Relaxed structures: P21/c ZnAs2(100) on Fd-3m C(100)

1 cell of ZnAs2(100) on 10 of C(100), with [001] along [01-2]; the film is strained by +4.0% and −0.2% in the plane and −1.6% along its normal. The learned potential PET-MAD placed the film on the substrate, for up to three pairs of terminations. DFT then relaxed up to 6 Å on each side of the interface, with the rest of the substrate held and the rest of the film rigid, and the same atoms of each slab alone.

The strained slab of P21/c ZnAs2(100) alone (48 As and 24 Zn atoms), relaxed in r2SCAN+rVV10:
72
Lattice="2.5165 7.5494 0 -7.5494 2.5165 0 0 0 38.4" pbc="T T F"
As -4.771 3.45 6.704
As 1.193 5.657 6.701
Zn 0.522 1.665 7.255
Zn -4.113 7.403 7.252
As 0.186 3.934 8.134
As -2.482 9.015 8.133
As -3.812 5.153 8.191
As 1.448 7.593 8.191
Zn -1.788 4.533 9.521
Zn -0.542 8.315 9.521
As -5.618 5.804 9.745
As -4.267 9.543 9.745
As -2.389 2.637 10.873
As -1.201 6.434 10.869
Zn -6.212 3.9 11.095
Zn -4.934 7.668 11.106
As -4.2 3.231 12.411
As 0.593 5.814 12.414
As -0.625 2.047 12.451
As -2.954 7.028 12.452
Zn -0.691 4.162 13.771
As -3.084 4.952 13.756
As 0.742 7.869 13.755
Zn -1.642 8.687 13.77
As 0.697 3.714 15.747
Zn -4.471 5.409 15.731
Zn 2.13 7.418 15.732
As -3.025 9.146 15.747
As -0.452 1.985 17.05
As -3.158 7.067 17.049
As -4.425 3.318 17.093
As 0.845 5.767 17.09
Zn -2.422 2.637 18.429
Zn -1.175 6.42 18.42
As -6.237 3.915 18.627
As -4.911 7.663 18.631
As -1.83 4.541 19.77
As -0.504 8.288 19.774
Zn -5.567 5.784 19.981
Zn -4.317 9.566 19.972
As -0.037 3.923 21.313
As -2.314 8.89 21.311
As -3.584 5.138 21.351
As 1.261 7.706 21.351
Zn -1.321 2.272 22.671
As -3.714 3.062 22.655
As 0.112 5.979 22.654
Zn -2.272 6.796 22.669
As 0.067 1.824 24.646
Zn -5.102 3.519 24.63
Zn 1.5 5.527 24.631
As -3.655 7.255 24.646
As -3.788 5.177 25.948
As 1.434 7.644 25.949
As 0.215 3.877 25.989
As -2.539 8.977 25.992
Zn -1.811 4.542 27.271
Zn -0.521 8.309 27.282
As -5.539 5.772 27.544
As -4.354 9.569 27.54
As -2.465 2.665 28.635
As -1.125 6.408 28.631
Zn -6.193 3.889 28.883
Zn -4.955 7.675 28.887
As -0.625 2.079 30.194
As -4.258 3.211 30.245
As 0.635 5.776 30.242
As -2.947 7.047 30.193
Zn -2.592 4.796 31.106
Zn 0.253 8.043 31.102
As -0.364 4.034 31.665
As -1.986 8.767 31.667
